Relaxed point defects in Ga3AlP4 (I-42m)

Each is one defect in a periodic cell, named by the atoms that it adds and removes. Nearby atoms may have rearranged, and its site needn't be the most stable one. Unless it was free, the lattice is the bulk crystal's, which may come from another functional.

Cr in place of one Ga atom (Al6CrGa17P24, charge +3), relaxed in r2SCAN:
48
Lattice="2.7296 -8.1887 -5.459 2.7296 8.1887 -5.459 8.1887 -2.7296 5.459" pbc="T T T"
Cr 5.466 -0.028 -10.886
Ga 5.407 -2.75 -8.172
P 6.805 -4.105 -6.851
P 4.096 -1.357 -6.819
P 9.531 -1.385 -6.822
P 6.818 1.359 -6.804
P 4.094 4.068 -6.822
Ga 8.149 -2.738 -5.459
Ga 2.736 2.705 -5.463
Al 5.445 -5.444 -5.435
Al 5.447 -0.005 -5.439
P 12.358 -1.451 -4.175
P 4.053 6.868 -4.155
P 6.833 -6.816 -4.118
P 4.081 -4.072 -4.104
P 9.531 -4.095 -4.109
P 6.822 -1.365 -4.093
P 4.077 1.369 -4.074
P 9.556 1.36 -4.081
P 6.825 4.079 -4.077
Ga 2.759 -0.052 -2.753
Ga 5.482 -8.134 -2.72
Ga 2.776 -5.441 -2.724
Ga 8.164 -5.444 -2.73
Ga 10.879 -2.78 -2.713
Ga 5.47 -2.728 -2.739
Ga 8.19 -0.009 -2.733
Ga 5.459 2.718 -2.724
P 9.547 -6.814 -1.365
P 6.82 -4.085 -1.355
P 4.115 -1.353 -1.355
P 9.571 -1.358 -1.384
P 6.852 1.378 -1.377
P 1.24 1.261 -1.271
P 9.64 4.172 -1.266
Al 8.172 -8.176 -0.041
Ga 5.477 -5.452 -0.008
Ga 10.91 -5.454 -0.014
Al 2.761 -2.75 -0.043
Al 8.207 -2.726 -0.02
Ga 5.481 0.02 -0.011
Al 8.172 2.711 0.047
P 6.832 -1.371 1.345
P 9.55 -4.09 1.357
P 9.562 1.331 1.362
Ga 8.248 -5.488 2.703
Ga 5.44 -2.682 2.693
Ga 8.136 0.024 2.7

Cr in place of one Ga atom (Al6CrGa17P24, charge +1, atomic moments summing to 1.9 μB), relaxed in r2SCAN:
48
Lattice="2.7296 -8.1887 -5.459 2.7296 8.1887 -5.459 8.1887 -2.7296 5.459" pbc="T T T"
Ga 5.467 -2.745 -8.189
Cr 5.466 2.729 -8.156
P 4.095 4.079 -6.854
P 6.817 -4.097 -6.809
P 4.099 -1.393 -6.817
P 9.564 -1.371 -6.804
P 6.811 1.364 -6.849
Al 5.46 -5.482 -5.454
Ga 8.188 -2.736 -5.458
Al 5.433 -0.009 -5.452
P 6.843 -6.825 -4.098
P 4.05 -4.126 -4.063
P 9.568 -4.081 -4.098
P 6.816 -1.373 -4.109
P 4.092 1.371 -4.093
P 9.535 1.359 -4.108
P 6.822 4.089 -4.087
P 4.102 6.807 -4.096
P 12.328 -1.34 -4.049
Ga 5.491 -8.206 -2.76
Ga 8.201 -5.451 -2.734
Ga 5.454 -2.721 -2.713
Ga 10.917 -2.738 -2.695
Ga 2.727 0 -2.737
Ga 8.171 0 -2.733
Ga 5.455 2.728 -2.721
P 9.559 -6.831 -1.381
P 6.83 -4.092 -1.373
P 4.093 -1.353 -1.368
P 9.542 -1.364 -1.372
P 1.368 1.367 -1.374
P 6.826 1.369 -1.367
P 9.556 4.103 -1.35
Al 8.199 -8.168 0.001
Ga 10.883 -5.46 -0.011
Ga 5.46 -5.435 -0.011
Al 2.753 -2.733 -0.008
Al 8.18 -2.721 -0.003
Ga 0.039 -0.007 -0.006
Ga 5.47 0.001 -0.009
Ga 10.903 -0.024 0.001
Al 8.191 2.728 0.001
P 9.548 -4.09 1.355
P 6.819 -1.363 1.359
P 9.561 1.363 1.354
Ga 8.167 -5.444 2.693
Ga 5.465 -2.726 2.722
Ga 8.194 -0.006 2.715

Cr in place of one Ga atom (Al6CrGa17P24, charge -1, atomic moments summing to 3.1 μB), relaxed in r2SCAN:
48
Lattice="2.7296 -8.1887 -5.459 2.7296 8.1887 -5.459 8.1887 -2.7296 5.459" pbc="T T T"
Ga 5.456 -2.718 -8.196
Ga 8.15 0.032 -8.173
P 6.827 -4.094 -6.842
P 9.543 -1.361 -6.84
P 4.097 -1.344 -6.84
P 6.806 1.385 -6.769
P 4.126 4.079 -6.773
Al 5.443 -5.428 -5.466
Ga 2.757 -2.72 -5.48
Ga 8.185 -2.728 -5.469
Al 10.928 -0.027 -5.464
Al 5.473 -0.005 -5.448
Ga 2.739 2.736 -5.448
Ga 8.21 2.71 -5.446
Al 5.455 5.461 -5.439
P 6.803 -6.818 -4.105
P 4.107 -4.059 -4.119
P 9.532 -4.109 -4.106
P 6.845 -1.366 -4.086
P 12.264 -1.399 -4.125
P 9.583 1.349 -4.086
P 4.097 1.355 -4.086
P 6.839 4.089 -4.093
P 4.087 6.841 -4.098
Ga 10.917 -2.728 -2.767
Cr 2.73 -5.466 -2.743
Ga 8.171 -5.464 -2.735
Ga 5.456 -2.731 -2.75
Ga 2.728 -0.001 -2.724
Ga 8.212 -0.008 -2.725
Ga 5.468 2.727 -2.734
Ga 10.962 2.695 -2.713
Ga 8.191 5.453 -2.731
P 9.545 -6.819 -1.365
P 6.821 -4.093 -1.364
P 4.092 -1.372 -1.36
P 9.569 -1.374 -1.359
P 1.356 1.365 -1.368
P 6.828 1.356 -1.366
P 9.557 4.068 -1.378
Al 8.194 -2.736 0
Ga 5.442 0.003 -0.005
Al 8.185 2.724 0.002
Ga 10.893 5.453 -0.016
P 9.563 -4.103 1.36
P 6.817 -1.365 1.354
P 9.542 1.362 1.37
Ga 8.175 0.002 2.73

Cr in place of one Ga atom (Al6CrGa17P24, charge -3, atomic moments summing to 2.4 μB), relaxed in r2SCAN:
48
Lattice="2.7296 -8.1887 -5.459 2.7296 8.1887 -5.459 8.1887 -2.7296 5.459" pbc="T T T"
Ga 5.432 2.724 -8.161
Ga 5.493 -2.742 -8.144
Ga 8.21 -0.045 -8.142
P 6.842 -4.141 -6.796
P 4.099 -1.384 -6.809
P 9.607 -1.395 -6.803
P 6.843 1.362 -6.833
P 4.056 4.122 -6.832
Al 5.439 -5.488 -5.464
Ga 8.213 -2.747 -5.459
Al 5.479 0.001 -5.474
Ga 8.186 2.721 -5.453
Cr 2.757 8.125 -5.489
Ga 2.728 -2.729 -5.447
Al 5.377 5.515 -5.442
P 6.78 4.11 -4.152
P 6.809 -6.843 -4.087
P 4.089 -4.108 -4.087
P 9.578 -4.093 -4.084
P 6.828 -1.375 -4.107
P 12.369 -1.413 -4.101
P 9.57 1.317 -4.131
P 4.109 1.361 -4.137
P 4.067 6.843 -4.016
Ga 8.199 -5.469 -2.725
Ga 5.434 -2.717 -2.714
Ga 10.969 -2.696 -2.711
Ga 8.186 0.002 -2.719
Ga 2.7 0.064 -2.714
Ga 5.467 2.728 -2.737
Ga 10.873 2.743 -2.73
P 9.562 -6.834 -1.37
P 6.816 -4.1 -1.376
P 4.045 -1.365 -1.375
P 9.531 -1.372 -1.364
P 1.332 1.402 -1.369
P 6.806 1.352 -1.364
P 9.495 4.088 -1.423
Al 8.268 -8.246 0.021
Al 8.175 -2.727 0.005
Ga 5.432 -0.01 -0.014
Ga 10.907 0.012 -0.009
Al 8.197 2.76 -0.04
P 6.819 -1.35 1.349
P 9.565 1.41 1.325
P 9.544 -4.092 1.363
Ga 5.449 -2.748 2.699
Ga 8.236 0.027 2.713

Cr in place of one Ga atom (Al6CrGa17P24, charge -2, atomic moments summing to 3.6 μB), relaxed in r2SCAN:
48
Lattice="2.7296 -8.1887 -5.459 2.7296 8.1887 -5.459 8.1887 -2.7296 5.459" pbc="T T T"
Ga 5.452 -2.716 -8.194
Ga 8.162 0.002 -8.154
P 6.827 -4.1 -6.842
P 9.558 -1.377 -6.841
P 4.096 -1.337 -6.841
P 6.856 1.353 -6.798
P 4.081 4.113 -6.798
Ga 2.773 -2.728 -5.459
Ga 8.188 -2.73 -5.47
Al 5.499 0.014 -5.478
Ga 8.204 2.682 -5.457
Ga 2.741 2.767 -5.463
Al 5.424 5.447 -5.463
Al 5.444 -5.428 -5.445
Ga 13.605 -2.727 -5.447
Al 10.929 -0.04 -5.445
P 6.807 -6.834 -4.097
P 4.115 -4.069 -4.117
P 9.53 -4.111 -4.098
P 6.844 -1.362 -4.089
P 12.274 -1.373 -4.116
P 4.099 1.361 -4.106
P 9.591 1.356 -4.079
P 6.834 4.086 -4.118
P 4.09 6.836 -4.094
Ga 5.458 -2.742 -2.762
Ga 10.932 -2.708 -2.778
Cr 2.742 -5.455 -2.725
Ga 8.171 -5.47 -2.729
Ga 2.73 0.005 -2.73
Ga 8.219 -0.007 -2.733
Ga 5.468 2.733 -2.746
Ga 10.939 2.712 -2.691
Ga 8.18 5.445 -2.736
P 6.82 -4.096 -1.357
P 4.089 -1.38 -1.367
P 9.569 -1.37 -1.355
P 1.359 1.363 -1.356
P 6.827 1.354 -1.372
P 9.538 4.086 -1.378
P 9.54 -6.821 -1.35
Al 8.201 -2.739 0
Ga 5.44 -0.002 -0.009
Al 8.179 2.731 -0.001
P 9.558 -4.104 1.367
P 6.819 -1.368 1.355
P 9.526 1.364 1.377
Ga 8.17 0.003 2.747

Cr in place of one Ga atom (Al6CrGa17P24, atomic moments summing to 2.5 μB), relaxed in r2SCAN:
48
Lattice="2.7296 -8.1887 -5.459 2.7296 8.1887 -5.459 8.1887 -2.7296 5.459" pbc="T T T"
Ga 5.463 -2.727 -8.19
Cr 5.384 2.675 -8.194
P 6.809 -4.098 -6.814
P 4.103 -1.37 -6.816
P 9.532 -1.362 -6.842
P 6.825 1.431 -6.808
P 4.152 4.113 -6.791
Ga 2.731 -2.745 -5.46
Ga 8.18 -2.727 -5.468
Al 5.466 0.014 -5.457
Ga 2.748 2.734 -5.458
Al 5.433 -5.464 -5.45
P 12.268 -1.41 -4.167
P 6.821 -6.819 -4.104
P 9.544 -4.097 -4.111
P 6.823 -1.367 -4.097
P 9.573 1.348 -4.096
P 4.099 1.366 -4.087
P 6.833 4.097 -4.076
P 4.087 6.84 -4.09
P 4.054 -4.128 -4.042
Ga 5.437 -8.157 -2.736
Ga 8.185 -5.455 -2.734
Ga 5.445 -2.734 -2.721
Ga 10.917 -2.744 -2.737
Ga 2.734 -0.005 -2.732
Ga 8.197 -0.004 -2.73
Ga 5.46 2.732 -2.718
P 9.553 -6.826 -1.378
P 6.832 -4.088 -1.359
P 4.096 -1.357 -1.354
P 9.572 -1.362 -1.367
P 1.361 1.356 -1.377
P 6.83 1.362 -1.365
P 9.558 4.067 -1.385
Al 8.18 -8.201 -0.029
Ga 5.483 -5.447 0.028
Al 2.748 -2.706 0.036
Al 8.201 -2.723 -0.002
Ga 5.462 0.006 -0.003
Al 8.193 2.726 -0.003
P 9.561 -4.101 1.354
P 6.826 -1.363 1.355
P 9.561 1.366 1.358
Ga 8.219 -5.483 2.721
Ga 5.467 -2.726 2.728
Ga 8.192 -0.002 2.72
Ga 8.189 -2.763 5.417

Zn in place of one Al atom (Al5Ga18P24Zn, charge +1), loosely relaxed in r2SCAN:
48
Lattice="2.7296 -8.1887 -5.459 2.7296 8.1887 -5.459 8.1887 -2.7296 5.459" pbc="T T T"
Ga 5.415 -2.736 -8.207
Ga 5.323 2.725 -8.186
Ga 8.287 -0.11 -8.131
P 9.721 -1.452 -6.862
P 3.975 -1.429 -6.893
P 6.787 -4.061 -6.823
P 4.133 4.074 -6.73
P 7.043 0.9 -6.369
Ga 8.193 -2.647 -5.579
Al 5.473 -5.481 -5.463
Zn 4.965 0.02 -5.47
Al 10.957 -0.028 -5.442
Ga 8.261 2.663 -5.354
Al 5.516 5.447 -5.397
Ga 2.78 8.161 -5.432
P 7.022 -0.802 -4.653
P 6.801 -6.851 -4.076
P 4.05 -4.159 -4.096
P 9.442 -4.046 -4.142
P 12.292 -1.451 -4.063
P 3.965 1.468 -4.057
P 6.877 4.06 -4.069
P 4.127 6.8 -4.056
P 9.723 1.407 -4.03
Ga 8.169 -5.47 -2.757
Ga 8.207 0.118 -2.801
Ga 10.825 -2.764 -2.749
Ga 2.686 0.059 -2.731
Ga 5.413 2.76 -2.732
Ga 5.231 -2.896 -2.549
P 9.518 -6.842 -1.378
P 6.816 -4.125 -1.358
P 4.069 -1.308 -1.356
P 9.491 -1.345 -1.433
P 6.789 1.39 -1.391
P 1.334 1.378 -1.343
P 9.621 4.061 -1.332
Ga 10.851 -5.475 -0.026
Al 8.19 -2.712 -0.02
Ga 5.484 0.012 0.013
Ga 10.802 0.029 0.002
Al 8.129 2.772 -0.019
P 6.849 -1.367 1.341
P 9.472 1.407 1.349
P 9.573 -4.068 1.356
Ga 5.584 -2.798 2.7
Ga 8.175 0.007 2.727
Ga 8.307 -5.431 2.778

Zn in place of one Al atom (Al15Ga48P64Zn, charge -1), relaxed in r2SCAN:
128
Lattice="0 -10.9183 -10.918 -10.9183 0 -10.918 10.9183 0 -10.918" pbc="T T T"
Ga 2.715 -10.891 -30.008
Ga 0.027 -8.204 -30.007
P 1.36 -9.558 -28.65
Ga -2.713 -8.204 -27.265
Al 0.002 -5.472 -27.297
P -1.355 -9.562 -25.937
P 4.086 -9.553 -25.933
P 1.366 -6.832 -25.932
Ga -2.714 -10.893 -24.58
Ga -5.454 -8.187 -24.564
Ga -0.024 -8.203 -24.581
Ga 5.452 -8.195 -24.569
Ga -2.731 -5.464 -24.564
Ga 2.723 -5.465 -24.569
Ga 0 -2.733 -24.561
P -4.097 -9.557 -23.197
P 1.364 -9.554 -23.209
P 6.823 -9.55 -23.196
P -1.361 -6.821 -23.197
P 4.096 -6.822 -23.199
P 1.368 -4.096 -23.195
Ga -5.458 -10.912 -21.833
Al -2.728 -8.189 -21.843
Al 2.725 -8.194 -21.845
Al 8.196 -8.195 -21.828
Ga -5.458 -5.459 -21.834
Ga -0.004 -5.459 -21.833
Ga 5.46 -5.459 -21.831
Al 2.724 -2.722 -21.828
Ga 0.001 0.001 -21.82
P -6.821 -9.553 -20.475
P -1.363 -9.555 -20.473
P 9.555 -9.554 -20.46
P 4.096 -9.549 -20.474
P -4.091 -6.826 -20.474
P 1.37 -6.823 -20.474
P 6.827 -6.825 -20.471
P -1.364 -4.097 -20.476
P 4.093 -4.092 -20.47
P 1.365 -1.364 -20.46
Ga -5.462 -8.187 -19.108
Ga 0 -8.185 -19.109
Ga 5.468 -8.195 -19.099
Ga -8.186 -5.462 -19.108
Ga -2.731 -5.455 -19.108
Ga 2.723 -5.451 -19.099
Ga 8.196 -5.466 -19.099
Ga -5.455 -2.731 -19.108
Ga -0.026 -2.714 -19.091
Ga 5.452 -2.722 -19.099
Ga -2.715 -0.026 -19.091
P -4.094 -9.553 -17.739
P 1.367 -9.551 -17.741
P 6.836 -9.553 -17.739
P -6.819 -6.82 -17.74
P -1.365 -6.823 -17.739
P 4.096 -6.822 -17.744
P 9.555 -6.835 -17.739
P -4.097 -4.098 -17.74
P 1.365 -4.082 -17.739
P 6.823 -4.095 -17.744
P -1.36 -1.36 -17.733
P 4.083 -1.364 -17.739
Ga -8.202 -8.202 -16.402
Ga -2.732 -8.185 -16.374
Ga 2.734 -8.185 -16.374
Al -5.458 -5.459 -16.381
Al 5.46 -5.459 -16.374
Al 0 -5.446 -16.379
Ga -8.184 -2.733 -16.374
Ga -2.715 -2.716 -16.401
Ga 8.185 -2.734 -16.373
Al -5.445 0 -16.379
Zn 0.001 0 -16.378
Al 5.447 0.001 -16.379
Ga 2.714 -2.714 -16.347
P -1.364 -9.554 -15.012
P 4.099 -9.556 -15.015
P -4.096 -6.821 -15.008
P 1.363 -6.821 -15.014
P 6.82 -6.819 -15.015
P -6.82 -4.097 -15.008
P -1.364 -4.086 -15.014
P 4.1 -4.099 -15.015
P 9.557 -4.097 -15.014
P -4.085 -1.365 -15.014
P 1.358 -1.357 -15.018
P 6.821 -1.362 -15.014
Ga -2.723 -5.452 -13.651
Ga -5.452 -2.722 -13.651
Ga 0.025 -2.715 -13.663
Ga 2.715 -0.023 -13.662
Ga 0 -8.184 -13.643
Ga 2.731 -5.453 -13.646
Ga 5.454 -2.73 -13.646
Ga -8.184 0.001 -13.643
Ga 8.185 0 -13.643
P 1.363 -9.555 -12.28
P -1.367 -6.821 -12.277
P 4.095 -6.823 -12.283
P -4.095 -4.095 -12.281
P 1.362 -4.097 -12.278
P 6.824 -4.095 -12.283
P -6.821 -1.366 -12.277
P -1.362 -1.363 -12.292
P 4.098 -1.36 -12.279
P 9.556 -1.362 -12.28
Al 2.732 -8.187 -10.917
Ga 0.007 -5.459 -10.915
Al -2.723 -2.724 -10.928
Al 2.731 -2.729 -10.924
Al 8.188 -2.731 -10.917
Ga 0.001 0 -10.929
Ga 5.46 -0.004 -10.915
P 1.366 -6.822 -9.557
P -1.368 -4.095 -9.556
P 4.094 -4.092 -9.555
P -4.094 -1.37 -9.557
P 1.365 -1.364 -9.555
P 6.822 -1.365 -9.558
Ga 0.001 -2.733 -8.191
Ga -2.733 0 -8.191
Ga 2.734 0 -8.191
P 1.367 -4.095 -6.821
P -1.367 -1.367 -6.823
P 4.095 -1.365 -6.821
Al 0.001 -0.001 -5.461
P 1.366 -1.365 -4.093

Zn in place of one Al atom (Al15Ga48P64Zn, atomic moments summing to 0.6 μB), relaxed in r2SCAN:
128
Lattice="0 -10.9183 -10.918 -10.9183 0 -10.918 10.9183 0 -10.918" pbc="T T T"
Ga 0.001 -10.916 -32.748
P 1.36 -9.558 -28.678
Zn 0.002 -10.916 -27.296
Ga -2.716 -8.199 -27.269
Ga 2.713 -8.204 -27.311
P -1.357 -9.559 -25.954
P 4.087 -9.557 -25.943
P 1.361 -6.832 -25.942
Ga -2.715 -10.89 -24.579
Ga -0.026 -8.201 -24.58
Ga 5.451 -8.193 -24.572
Ga 2.724 -5.466 -24.572
P 1.36 -9.558 -23.219
P 6.821 -9.552 -23.209
P -4.097 -9.55 -23.206
P -1.367 -6.819 -23.205
P 4.096 -6.821 -23.207
P 1.366 -4.097 -23.208
Al 2.724 -8.195 -21.851
Ga -5.455 -10.914 -21.841
Ga 0.002 -10.917 -21.842
Al -2.73 -8.186 -21.842
Ga -0.001 -5.462 -21.841
P -6.818 -9.554 -20.487
P -1.365 -9.553 -20.478
P 9.552 -9.55 -20.478
P 4.096 -9.547 -20.483
P -4.094 -6.821 -20.477
P 1.371 -6.822 -20.483
P 6.827 -6.824 -20.48
P -1.362 -4.099 -20.487
P 4.094 -4.092 -20.48
P 1.368 -1.365 -20.478
Ga -8.198 -10.899 -19.101
Ga 2.733 -10.914 -19.114
Ga -10.9 -8.199 -19.101
Ga -5.46 -8.19 -19.111
Ga 0.003 -8.185 -19.114
Ga 5.465 -8.192 -19.105
Ga -2.726 -5.456 -19.111
Ga 2.726 -5.452 -19.105
Ga -0.016 -2.717 -19.1
Ga -2.719 -0.016 -19.101
P -6.821 -6.821 -17.75
P 4.098 -6.82 -17.751
P -4.094 -4.093 -17.75
P 6.821 -4.096 -17.751
P -1.358 -1.357 -17.759
P -4.091 -9.553 -17.748
P 1.368 -9.55 -17.748
P 6.836 -9.549 -17.749
P -1.363 -6.825 -17.748
P 9.552 -6.833 -17.75
P 1.369 -4.082 -17.749
P 4.085 -1.366 -17.748
Al 5.47 -10.914 -16.387
Ga -2.729 -8.186 -16.38
Ga 2.735 -8.183 -16.381
Al -5.457 -5.457 -16.376
Al 5.46 -5.458 -16.376
Al 0.004 -5.449 -16.387
Ga -2.711 -2.711 -16.392
Ga 2.719 -2.716 -16.351
Ga 8.185 -2.733 -16.381
P -1.363 -9.553 -15.021
P 4.097 -9.553 -15.024
P -4.094 -6.823 -15.016
P 1.365 -6.821 -15.024
P 6.82 -6.819 -15.021
P -6.822 -4.093 -15.016
P -1.358 -4.086 -15.024
P 4.1 -4.097 -15.021
P 9.556 -4.095 -15.025
P -4.085 -1.358 -15.024
P 1.361 -1.357 -15.035
P 6.823 -1.363 -15.024
Ga 2.734 -10.916 -13.652
Ga 0.001 -8.184 -13.652
Ga 5.461 -8.184 -13.652
Ga 2.733 -5.456 -13.653
Ga 8.187 -5.46 -13.653
Ga -2.723 -5.449 -13.654
Ga -5.45 -2.721 -13.654
Ga 0.028 -2.715 -13.662
Ga 5.459 -2.731 -13.653
Ga 2.717 -0.025 -13.661
P 1.363 -9.555 -12.292
P -1.365 -6.819 -12.29
P 4.094 -6.823 -12.288
P -4.094 -4.093 -12.289
P 1.369 -4.096 -12.287
P 6.826 -4.093 -12.288
P -6.82 -1.363 -12.29
P -1.357 -1.357 -12.301
P 4.099 -1.366 -12.288
P 9.558 -1.36 -12.292
Al -2.726 -8.19 -10.923
Al 2.729 -8.189 -10.922
Ga -5.458 -5.458 -10.916
Ga 0.003 -5.454 -10.923
Ga 5.461 -5.458 -10.923
Al -8.19 -2.726 -10.923
Al -2.721 -2.721 -10.933
Al 2.733 -2.73 -10.923
Al 8.192 -2.727 -10.923
Ga 5.457 -0.001 -10.923
P 1.364 -6.817 -9.568
P -1.368 -4.093 -9.566
P 4.097 -4.095 -9.559
P -4.094 -1.369 -9.566
P 1.366 -1.365 -9.56
P 6.819 -1.363 -9.57
Ga -2.725 -5.463 -8.187
Ga 2.728 -5.46 -8.192
Ga -5.464 -2.723 -8.187
Ga -0.002 -2.731 -8.195
Ga 5.462 -2.725 -8.192
Ga -2.732 -0.002 -8.196
P 1.365 -4.091 -6.829
P -1.367 -1.366 -6.829
P 4.093 -1.362 -6.83
Al -0.001 -5.468 -5.469
Ga 2.732 -2.73 -5.461
Al -5.467 -0.001 -5.469
Al 0.001 0.001 -5.467
P 1.366 -1.363 -4.102
Ga 0.001 -2.731 -2.734
Ga -2.732 0.001 -2.734

Hg in place of one Ga atom (Al6Ga17HgP24, charge -1), relaxed in r2SCAN:
48
Lattice="2.7296 -8.1887 -5.459 2.7296 8.1887 -5.459 8.1887 -2.7296 5.459" pbc="T T T"
Ga 5.453 -2.721 -8.195
Ga 8.177 -0.007 -8.168
P 6.839 -4.096 -6.853
P 9.548 -1.381 -6.851
P 4.099 -1.332 -6.845
P 6.908 1.295 -6.73
P 4.024 4.174 -6.727
Al 5.476 -5.443 -5.479
Ga 2.761 -2.707 -5.481
Ga 8.187 -2.732 -5.469
Al 10.897 -0.022 -5.476
Al 5.485 -0.011 -5.443
Ga 8.22 2.704 -5.437
Al 5.442 5.475 -5.436
P 4.19 -4.007 -4.186
P 12.196 -1.444 -4.191
P 6.808 -6.837 -4.1
P 9.524 -4.117 -4.101
P 6.853 -1.367 -4.075
P 4.096 1.365 -4.102
P 9.59 1.362 -4.074
P 6.835 4.088 -4.111
P 4.082 6.847 -4.09
Ga 10.9 -2.735 -2.763
Hg 2.731 -5.457 -2.745
Ga 8.171 -5.476 -2.734
Ga 5.485 -2.727 -2.735
Ga 2.734 0.002 -2.73
Ga 8.216 0.001 -2.726
Ga 5.474 2.729 -2.746
Ga 10.925 2.733 -2.702
Ga 8.184 5.45 -2.738
P 9.541 -6.818 -1.35
P 6.83 -4.105 -1.355
P 4.094 -1.375 -1.365
P 9.565 -1.368 -1.355
P 1.36 1.362 -1.363
P 6.827 1.356 -1.37
P 9.532 4.082 -1.384
Al 8.2 -2.737 0.004
Ga 5.451 -0.003 -0.006
Ga 10.903 0.023 0.02
Al 8.179 2.725 0.002
Ga 10.889 5.442 -0.022
P 9.564 -4.103 1.367
P 6.821 -1.369 1.358
P 9.524 1.362 1.387
Ga 8.165 0.001 2.748

Hg in place of one Ga atom (Al6Ga17HgP24, charge +1), loosely relaxed in r2SCAN:
48
Lattice="2.7296 -8.1887 -5.459 2.7296 8.1887 -5.459 8.1887 -2.7296 5.459" pbc="T T T"
Ga 5.451 -2.726 -8.209
P 6.832 -4.091 -6.853
P 9.538 -1.372 -6.844
P 4.094 -1.343 -6.848
P 6.896 1.294 -6.701
P 4.032 4.159 -6.692
Al 5.47 -5.446 -5.503
Ga 8.18 -2.733 -5.485
Al 5.453 -0.025 -5.437
P 4.181 -4.003 -4.172
P 12.2 -1.45 -4.183
P 6.812 -6.827 -4.109
P 9.527 -4.115 -4.112
P 6.863 -1.369 -4.078
P 4.088 1.365 -4.084
P 9.589 1.351 -4.081
P 6.836 4.083 -4.095
P 4.066 6.844 -4.098
Ga 5.442 -8.18 -2.765
Hg 2.732 -5.456 -2.783
Ga 8.174 -5.468 -2.754
Ga 10.891 -2.744 -2.777
Ga 5.488 -2.714 -2.744
Ga 2.735 -0.003 -2.729
Ga 8.213 0.003 -2.735
Ga 5.469 2.727 -2.747
P 9.552 -6.813 -1.37
P 6.832 -4.106 -1.36
P 4.102 -1.369 -1.364
P 9.566 -1.372 -1.364
P 1.353 1.365 -1.371
P 6.823 1.354 -1.377
P 9.546 4.075 -1.387
Al 8.18 -8.193 -0.049
Ga 5.496 -5.462 0.014
Ga 10.935 -5.434 -0.048
Al 2.746 -2.703 0.024
Al 8.198 -2.735 -0.013
Ga 5.457 -0.001 -0.02
Ga 10.893 -0.005 0.019
Al 8.179 2.718 -0.02
P 9.572 -4.099 1.364
P 6.82 -1.366 1.353
P 9.526 1.369 1.377
Ga 8.222 -5.47 2.708
Ga 5.461 -2.732 2.696
Ga 8.175 -0.003 2.719
Ga 8.174 -2.749 5.405

Hg in place of one Ga atom (Al6Ga17HgP24, atomic moments summing to 0.6 μB), loosely relaxed in r2SCAN:
48
Lattice="2.7296 -8.1887 -5.459 2.7296 8.1887 -5.459 8.1887 -2.7296 5.459" pbc="T T T"
Ga 5.452 -2.725 -8.194
Ga 8.171 0.002 -8.202
P 6.836 -4.095 -6.85
P 9.54 -1.372 -6.843
P 4.094 -1.339 -6.844
P 6.902 1.294 -6.704
P 4.028 4.164 -6.697
Al 5.474 -5.445 -5.487
Ga 2.752 -2.706 -5.488
Ga 8.183 -2.733 -5.475
Al 5.462 -0.021 -5.432
Al 5.465 5.483 -5.428
P 4.189 -4.003 -4.176
P 12.195 -1.45 -4.183
P 6.811 -6.83 -4.101
P 9.526 -4.114 -4.103
P 6.861 -1.366 -4.077
P 4.093 1.366 -4.086
P 9.585 1.35 -4.078
P 6.837 4.086 -4.096
P 4.069 6.842 -4.094
Hg 2.732 -5.456 -2.771
Ga 10.891 -2.739 -2.761
Ga 8.174 -5.471 -2.74
Ga 5.488 -2.716 -2.735
Ga 2.734 0 -2.724
Ga 8.212 0.001 -2.722
Ga 5.473 2.727 -2.738
P 9.549 -6.814 -1.358
P 6.833 -4.102 -1.357
P 4.098 -1.371 -1.362
P 9.561 -1.372 -1.353
P 1.359 1.366 -1.365
P 6.822 1.352 -1.367
P 9.543 4.075 -1.378
Al 8.176 -8.2 -0.031
Ga 5.497 -5.466 0.023
Al 8.196 -2.736 0.004
Ga 5.453 -0.005 -0.005
Ga 10.893 0.004 0.031
Al 8.176 2.721 -0.004
P 9.567 -4.103 1.37
P 6.82 -1.368 1.363
P 9.525 1.369 1.385
Ga 8.207 -5.469 2.729
Ga 5.459 -2.736 2.716
Ga 8.172 0.001 2.737
Ga 8.169 -2.744 5.423

Co in place of one Al atom (Al5CoGa18P24, atomic moments summing to 1.8 μB), loosely relaxed in r2SCAN:
48
Lattice="2.7296 -8.1887 -5.459 2.7296 8.1887 -5.459 8.1887 -2.7296 5.459" pbc="T T T"
Ga 5.447 -2.706 -8.173
Ga 8.16 0.013 -8.178
Ga 5.473 2.704 -8.181
P 6.818 -4.096 -6.833
P 9.552 -1.353 -6.826
P 4.101 4.078 -6.823
P 4.165 -1.298 -6.739
P 6.758 1.298 -6.749
Al 5.463 -5.459 -5.461
Ga 2.757 -2.711 -5.473
Ga 8.158 -2.691 -5.476
Co 5.466 0.002 -5.456
Ga 2.759 2.686 -5.476
Ga 8.164 2.712 -5.484
Al 5.454 5.445 -5.446
P 6.814 -6.829 -4.089
P 4.093 -4.107 -4.094
P 9.544 -4.08 -4.089
P 12.29 -1.371 -4.1
P 6.725 -1.283 -4.133
P 4.177 1.266 -4.135
P 9.55 1.366 -4.103
P 6.825 4.081 -4.092
P 4.089 6.822 -4.094
Ga 8.166 0.004 -2.751
Ga 8.186 -5.46 -2.736
Ga 5.448 -2.718 -2.746
Ga 10.944 -2.742 -2.718
Ga 2.752 -0.011 -2.739
Ga 5.456 2.704 -2.747
Ga 8.185 5.451 -2.732
P 9.567 -6.814 -1.367
P 6.816 -4.098 -1.376
P 9.543 -1.382 -1.376
P 1.376 1.362 -1.376
P 9.558 4.089 -1.365
P 4.089 -1.379 -1.346
P 6.821 1.364 -1.349
Al 8.197 -8.181 -0.002
Al 8.183 -2.744 0.001
Ga 0.01 -0.004 -0.01
Ga 5.453 -0.006 0.004
Al 8.193 2.727 -0.003
P 9.56 -4.106 1.362
P 6.82 -1.371 1.364
P 9.571 1.35 1.371
Ga 8.19 -5.468 2.722
Ga 8.19 -0.005 2.726
